Relaxed crystal structures

LaBiS3 (Pnma), relaxed in HSE06+D3:
{"group": "Pnma", "cell": {"a": 11.223, "b": 3.977, "c": 10.551}, "sites": [["Bi", "4c", 0.0146, 0.25, 0.1952], ["La", "4c", 0.3069, 0.25, 1.0005], ["S", "4c", 0.0417, 0.25, 0.6253], ["S", "4c", 0.225, 0.25, 0.3003], ["S", "4c", 0.3806, 0.25, 0.5501]]}

LaBiS3 (Pnma), relaxed in HSE06+D3:
{"group": "Pnma", "cell": {"a": 7.534, "b": 4.003, "c": 15.348}, "sites": [["Bi", "4c", 0.7779, 0.25, 0.5456], ["La", "4c", 0.1349, 0.25, 0.1987], ["S", "4c", 0.0052, 0.25, 0.3926], ["S", "4c", 0.1527, 0.25, 0.7815], ["S", "4c", 0.3731, 0.25, 0.5636]]}

LaBiS3 (Pnma), relaxed in HSE06+D3:
{"group": "Pnma", "cell": {"a": 10.948, "b": 4.025, "c": 10.91}, "sites": [["La", "4c", -0.0122, 0.25, 0.1747], ["Bi", "4c", 0.3276, 0.25, 0.9692], ["S", "4c", 0.049, 0.25, 0.6275], ["S", "4c", 0.2199, 0.25, 0.3079], ["S", "4c", 0.3786, 0.25, 0.5621]]}

YBiS3 (Pnma), relaxed in HSE06+D3:
{"group": "Pnma", "cell": {"a": 10.704, "b": 3.921, "c": 10.48}, "sites": [["Y", "4c", 0.9909, 0.25, 0.1753], ["Bi", "4c", 0.3206, 0.25, 0.9711], ["S", "4c", 0.045, 0.25, 0.636], ["S", "4c", 0.2263, 0.25, 0.3002], ["S", "4c", 0.3846, 0.25, 0.5594]]}

LaBiS3 (Cmcm), relaxed in HSE06+D3:
{"group": "Cmcm", "cell": {"a": 3.945, "b": 12.864, "c": 9.554}, "sites": [["La", "4c", 0, 0.25, 0.25], ["Bi", "4a", 0, 0, 0], ["S", "4c", 0, 0.9058, 0.25], ["S", "8f", 0, 0.3515, 0.5598]]}
